Relaxed point defects in SnSe2Ca4S3 (P4/nmm)

Each is one defect in a periodic cell, named by the atoms that it adds and removes. Nearby atoms may have rearranged, and its site needn't be the most stable one. Unless it was free, the lattice is the bulk crystal's, which may come from another functional.

One interstitial H atom (Ca40HS30Se20Sn10, charge +1), loosely relaxed in r2SCAN:
101
Lattice="-4.1194 -8.2388 0 -8.2388 4.1194 0 0 -4.1194 -29.0835" pbc="T T T"
Se -9.263 -9.265 -27.508
Se -5.151 -9.27 -27.479
Sn -11.338 -7.23 -27.47
Sn -7.202 -7.206 -27.45
Sn -3.099 -7.212 -27.457
Se -9.28 -5.154 -27.497
Se -1.038 -5.155 -27.483
Se -5.149 -5.144 -27.485
Sn -3.091 -3.086 -27.458
Sn -7.226 -3.104 -27.45
Ca -5.153 -9.275 -24.467
Se -11.332 -7.216 -24.541
Se -7.214 -7.212 -24.541
Se -3.096 -7.213 -24.539
Ca -9.278 -5.154 -24.473
Ca -5.154 -5.154 -24.467
Ca -1.037 -5.153 -24.469
Se -7.214 -3.094 -24.545
Se -3.096 -3.093 -24.541
Ca -5.153 -1.033 -24.479
S -5.154 -9.274 -21.623
Ca -11.333 -7.217 -21.558
Ca -7.215 -7.213 -21.555
Ca -3.094 -7.213 -21.556
S -9.274 -5.154 -21.626
S -5.155 -5.153 -21.623
Ca -7.215 -3.094 -21.559
Ca -3.096 -3.093 -21.556
S -9.275 -1.035 -21.623
S -5.155 -1.036 -21.627
Ca -5.154 -9.275 -18.767
S -11.334 -7.213 -18.774
S -7.214 -7.213 -18.773
S -3.095 -7.213 -18.773
Ca -9.275 -5.153 -18.766
Ca -5.153 -5.152 -18.765
S -7.214 -3.093 -18.776
S -3.096 -3.093 -18.773
Ca -9.274 -1.033 -18.766
Ca -5.155 -1.033 -18.767
S -5.156 -9.271 -15.953
S -9.275 -5.152 -15.952
S -5.155 -5.152 -15.952
S -9.274 -1.032 -15.953
S -5.156 -1.033 -15.953
Ca -7.215 -7.212 -15.944
Ca -3.097 -7.211 -15.943
Ca -7.214 -3.092 -15.944
Ca -3.095 -3.091 -15.943
Ca -7.215 1.028 -15.944
Ca -5.157 -9.267 -13.133
S -7.217 -7.208 -13.123
S -3.097 -7.209 -13.121
Ca -9.276 -5.149 -13.131
Ca -5.158 -5.149 -13.132
S -7.217 -3.089 -13.122
S -3.097 -3.089 -13.123
Ca -9.275 -1.029 -13.132
Ca -5.157 -1.028 -13.131
S -7.216 1.031 -13.122
Ca -7.218 -7.203 -10.31
Ca -3.099 -7.207 -10.31
S -9.278 -5.145 -10.294
S -5.158 -5.146 -10.299
Ca -7.219 -3.086 -10.31
Ca -3.099 -3.088 -10.313
S -9.278 -1.026 -10.298
S -5.159 -1.025 -10.3
S -1.039 -1.028 -10.301
Ca -7.218 1.034 -10.309
S -7.221 -7.199 -7.454
S -3.101 -7.21 -7.454
Ca -9.277 -5.14 -7.505
Ca -5.157 -5.145 -7.514
S -7.22 -3.084 -7.453
S -3.102 -3.084 -7.459
Ca -9.287 -1.027 -7.512
Ca -5.157 -1.024 -7.515
Ca -1.043 -1.024 -7.516
S -7.218 1.037 -7.451
Ca -7.221 -7.203 -4.621
Ca -11.349 -3.09 -4.617
Ca -7.213 -3.073 -4.626
Ca -3.108 -3.084 -4.624
Ca -7.233 1.023 -4.626
Se -9.28 -5.144 -4.479
Se -5.164 -5.144 -4.523
Se -9.296 -1.036 -4.526
Se -5.159 -1.015 -4.523
Se -1.046 -1.029 -4.524
Sn -8.994 -4.955 -1.554
Se -11.349 -3.149 -1.599
Se -3.126 -3.059 -1.605
Se -7.143 -2.992 -1.604
Se -7.424 0.858 -1.596
Se -3.112 1.067 -1.603
Sn -5.122 -5.15 -1.536
Sn -9.457 -1.087 -1.528
Sn -5.106 -0.994 -1.527
Sn -1.089 -1.024 -1.543
H -6.445 2.149 -1.457

One interstitial H atom (Ca40HS30Se20Sn10, atomic moments summing to 0.7 μB), loosely relaxed in r2SCAN:
101
Lattice="-4.1194 -8.2388 0 -8.2388 4.1194 0 0 -4.1194 -29.0835" pbc="T T T"
Sn -11.328 -7.259 -27.58
Sn -7.217 -3.016 -27.62
Se -5.151 -9.291 -27.515
Sn -7.19 -7.182 -27.544
Sn -3.121 -7.236 -27.545
Se -9.276 -5.143 -27.536
Se -5.169 -5.12 -27.522
Sn -3.098 -3.09 -27.534
Se -9.195 -9.252 -27.381
Se -1.124 -5.151 -27.375
Se -11.331 -7.216 -24.56
Se -7.216 -3.092 -24.563
Ca -5.156 -9.28 -24.503
Se -7.206 -7.206 -24.534
Se -3.106 -7.221 -24.536
Ca -9.274 -5.151 -24.524
Ca -5.154 -5.146 -24.507
Se -3.093 -3.095 -24.505
Ca -5.147 -1.037 -24.453
Ca -1.042 -5.158 -24.448
S -5.15 -9.278 -21.619
Ca -11.329 -7.213 -21.591
Ca -7.208 -7.211 -21.583
Ca -3.095 -7.219 -21.585
S -9.273 -5.158 -21.63
S -5.152 -5.155 -21.619
Ca -7.213 -3.103 -21.595
Ca -3.093 -3.099 -21.571
S -9.269 -1.041 -21.604
S -5.154 -1.035 -21.608
Ca -5.151 -9.282 -18.786
S -11.329 -7.217 -18.78
S -7.209 -7.219 -18.778
S -3.091 -7.221 -18.778
Ca -9.268 -5.158 -18.79
Ca -5.15 -5.16 -18.785
S -7.208 -3.099 -18.782
S -3.093 -3.101 -18.77
Ca -9.269 -1.039 -18.781
Ca -5.152 -1.037 -18.782
S -5.149 -9.277 -15.962
Ca -7.21 -7.219 -15.957
Ca -3.089 -7.22 -15.956
S -9.269 -5.16 -15.964
S -5.147 -5.161 -15.962
Ca -7.208 -3.104 -15.958
Ca -3.088 -3.098 -15.953
S -9.266 -1.04 -15.962
S -5.151 -1.04 -15.96
Ca -7.209 1.023 -15.957
Ca -5.148 -9.277 -13.136
S -7.207 -7.216 -13.137
S -3.09 -7.219 -13.14
Ca -9.268 -5.159 -13.139
Ca -5.148 -5.158 -13.138
S -7.208 -3.099 -13.14
S -3.086 -3.099 -13.138
Ca -9.268 -1.042 -13.14
Ca -5.146 -1.038 -13.136
S -7.208 1.02 -13.139
Ca -7.206 -7.22 -10.303
Ca -3.09 -7.22 -10.315
S -9.264 -5.156 -10.321
S -5.152 -5.158 -10.322
Ca -7.208 -3.097 -10.311
Ca -3.088 -3.1 -10.312
S -9.267 -1.038 -10.328
S -5.145 -1.04 -10.324
S -1.028 -1.041 -10.319
Ca -7.204 1.024 -10.312
S -7.207 -7.219 -7.467
S -3.088 -7.208 -7.499
Ca -9.264 -5.164 -7.497
Ca -5.153 -5.155 -7.514
S -7.209 -3.097 -7.479
S -3.086 -3.102 -7.481
Ca -9.266 -1.039 -7.524
Ca -5.144 -1.043 -7.519
Ca -1.029 -1.033 -7.497
S -7.206 1.012 -7.497
Ca -7.2 1.026 -4.651
Ca -7.208 -7.218 -4.552
Se -9.278 -5.163 -4.553
Se -5.155 -5.14 -4.56
Ca -11.337 -3.112 -4.648
Ca -7.232 -3.116 -4.599
Ca -3.06 -3.089 -4.602
Se -5.136 -1.063 -4.567
Se -9.268 -1.045 -4.574
Se -1.02 -1.038 -4.555
Se -11.421 -2.827 -1.716
Se -7.109 0.722 -1.734
Sn -5.208 -5.093 -1.591
Se -7.282 -3.118 -1.571
Se -3.018 -3.098 -1.574
Sn -5.089 -1.116 -1.59
Sn -9.262 -1.041 -1.599
Se -3.09 1.017 -1.519
Sn -9.529 -5.186 -1.283
Sn -0.762 -1.025 -1.279
H -7.218 3.048 -0.344

One interstitial H atom (Ca80HS60Se40Sn20, charge -1), relaxed in r2SCAN:
201
Lattice="12.3582 -4.1194 0 4.1194 12.3582 0 4.1194 0 29.0835" pbc="T T T"
Sn 13.378 1.033 1.536
Sn 9.264 5.148 1.542
Sn 5.155 5.153 1.535
Sn 13.391 5.15 1.54
Sn 5.141 9.264 1.534
Sn 9.277 9.265 1.537
Se 7.21 -1.029 1.599
Se 11.326 -1.03 1.597
Sn 1.029 1.031 1.58
Sn 5.148 1.029 1.58
Sn 9.267 1.028 1.554
Se 3.089 3.093 1.564
Se 7.208 3.089 1.595
Se 11.325 3.093 1.581
Se 3.086 7.206 1.573
Se 7.21 7.213 1.574
Se 11.331 7.206 1.582
Se 15.446 7.21 1.595
Sn 13.388 9.271 1.555
Se 7.208 11.325 1.565
Se 9.267 1.028 4.543
Se 13.367 1.044 4.504
Se 9.262 5.148 4.534
Se 5.161 5.164 4.501
Se 13.391 5.15 4.533
Se 5.134 9.254 4.502
Se 9.287 9.254 4.505
Se 13.385 9.271 4.543
Ca 7.198 -1.021 4.617
Ca 11.335 -1.039 4.615
Se 1.045 1.03 4.567
Se 5.131 1.03 4.567
Ca 3.087 3.114 4.555
Ca 7.196 3.08 4.613
Ca 11.319 3.096 4.587
Ca 3.082 7.204 4.579
Ca 7.214 7.214 4.58
Ca 11.334 7.201 4.587
Ca 15.457 7.219 4.613
Ca 7.208 11.304 4.555
S 3.085 3.278 7.336
S 7.211 11.14 7.336
S 15.438 3.117 7.448
S 7.216 7.181 7.448
S 7.195 -1.035 7.47
S 11.339 -1.025 7.469
Ca 9.242 1.022 7.509
Ca 13.377 1.053 7.485
S 7.193 3.086 7.468
S 11.319 3.096 7.454
Ca 9.263 5.136 7.5
Ca 5.153 5.166 7.483
Ca 13.391 5.162 7.5
S 11.334 7.201 7.454
S 15.461 7.212 7.467
Ca 9.277 9.245 7.485
Ca 5.143 9.252 7.484
Ca 13.411 9.276 7.508
Ca 13.572 -3.089 7.615
Ca 4.962 1.029 7.616
H 3.087 1.03 8.894
Ca 3.09 2.911 10.183
Ca 7.205 11.507 10.184
Ca 7.224 -1.035 10.308
Ca 11.31 -1.025 10.307
S 9.296 1.039 10.316
S 13.394 1.014 10.295
Ca 7.233 3.1 10.306
Ca 11.342 3.083 10.294
Ca 15.454 3.067 10.286
S 5.151 5.137 10.293
S 13.378 5.141 10.309
S 9.276 5.157 10.309
Ca 7.2 7.231 10.286
Ca 11.311 7.215 10.294
Ca 15.421 7.199 10.306
S 5.145 9.281 10.293
S 9.259 9.285 10.295
S 13.357 9.26 10.315
S 13.192 -3.093 10.416
S 5.342 1.034 10.416
Ca 9.266 1.035 13.136
Ca 13.398 1.013 13.108
S 3.089 3.073 13.104
S 11.331 3.09 13.129
S 15.448 3.085 13.121
Ca 5.141 5.136 13.104
Ca 13.385 5.141 13.129
Ca 9.27 5.157 13.129
S 7.206 7.214 13.121
S 11.324 7.209 13.129
Ca 5.154 9.281 13.105
Ca 9.256 9.286 13.107
Ca 13.388 9.264 13.135
S 7.207 11.345 13.105
Ca 13.367 -3.091 13.15
S 7.225 -1.044 13.154
S 11.311 -1.016 13.154
Ca 5.168 1.031 13.15
S 7.227 3.11 13.152
S 15.427 7.188 13.152
Ca 15.448 -1.032 15.936
Ca 11.329 3.085 15.946
Ca 15.45 3.089 15.939
Ca 7.207 7.209 15.938
Ca 11.327 7.214 15.944
Ca 7.207 11.332 15.936
S 13.381 -3.09 15.972
Ca 7.211 -1.036 15.956
Ca 11.325 -1.023 15.956
S 5.155 1.031 15.972
S 9.264 1.033 15.972
S 13.393 1.029 15.955
Ca 7.212 3.099 15.954
S 13.382 5.143 15.964
S 17.511 5.148 15.953
S 5.145 5.15 15.952
S 9.274 5.155 15.963
Ca 15.443 7.2 15.955
S 9.263 9.271 15.954
S 13.391 9.265 15.972
Ca 13.389 -3.089 18.786
S 7.209 -1.03 18.782
S 11.329 -1.03 18.784
S 15.448 -1.029 18.776
Ca 5.147 1.03 18.785
Ca 9.27 1.03 18.789
Ca 13.39 1.029 18.78
S 7.209 3.09 18.781
S 11.33 3.089 18.778
S 15.449 3.089 18.772
Ca 5.148 5.148 18.777
Ca 13.388 5.148 18.783
Ca 17.508 5.149 18.777
Ca 9.268 5.15 18.782
S 7.208 7.21 18.771
S 11.328 7.209 18.775
S 15.448 7.207 18.781
Ca 9.268 9.27 18.778
Ca 13.387 9.268 18.789
S 7.208 11.328 18.775
S 13.389 -3.089 21.619
Ca 7.209 -1.03 21.588
Ca 11.328 -1.029 21.591
Ca 15.448 -1.029 21.588
S 5.148 1.03 21.617
S 9.269 1.03 21.62
S 13.39 1.03 21.617
Ca 7.21 3.089 21.587
Ca 11.33 3.089 21.588
Ca 15.448 3.089 21.583
S 5.149 5.149 21.613
S 9.269 5.15 21.615
S 13.389 5.149 21.617
S 17.508 5.149 21.614
Ca 7.208 7.209 21.58
Ca 11.329 7.209 21.584
Ca 15.449 7.208 21.588
S 9.269 9.269 21.613
S 13.39 9.268 21.619
Ca 7.21 11.328 21.587
Ca 13.39 -3.089 24.505
Se 7.21 -1.03 24.53
Se 11.33 -1.029 24.539
Se 15.448 -1.03 24.537
Ca 5.15 1.029 24.504
Ca 9.269 1.03 24.505
Ca 13.389 1.03 24.504
Ca 17.508 1.029 24.496
Se 7.21 3.089 24.529
Se 11.33 3.089 24.536
Se 15.449 3.09 24.532
Ca 9.27 5.149 24.496
Ca 13.389 5.149 24.502
Ca 17.509 5.15 24.499
Se 7.209 7.209 24.527
Se 11.33 7.209 24.529
Se 15.45 7.209 24.535
Se 19.568 7.209 24.536
Ca 9.269 9.269 24.496
Ca 13.389 9.269 24.499
Se 13.389 -3.089 27.499
Se 5.148 1.03 27.498
Se 9.268 1.03 27.497
Se 13.387 1.03 27.498
Se 17.507 1.029 27.483
Se 9.269 5.149 27.482
Se 13.387 5.148 27.494
Se 17.507 5.149 27.492
Se 9.267 9.268 27.482
Se 13.388 9.269 27.485
Sn 7.209 -1.029 27.563
Sn 11.326 -1.028 27.572
Sn 15.449 -1.031 27.57
Sn 7.208 3.088 27.563
Sn 11.325 3.087 27.57
Sn 15.448 3.089 27.562
Sn 7.209 7.208 27.556
Sn 11.327 7.211 27.558
Sn 15.447 7.209 27.565
Sn 19.57 7.213 27.569
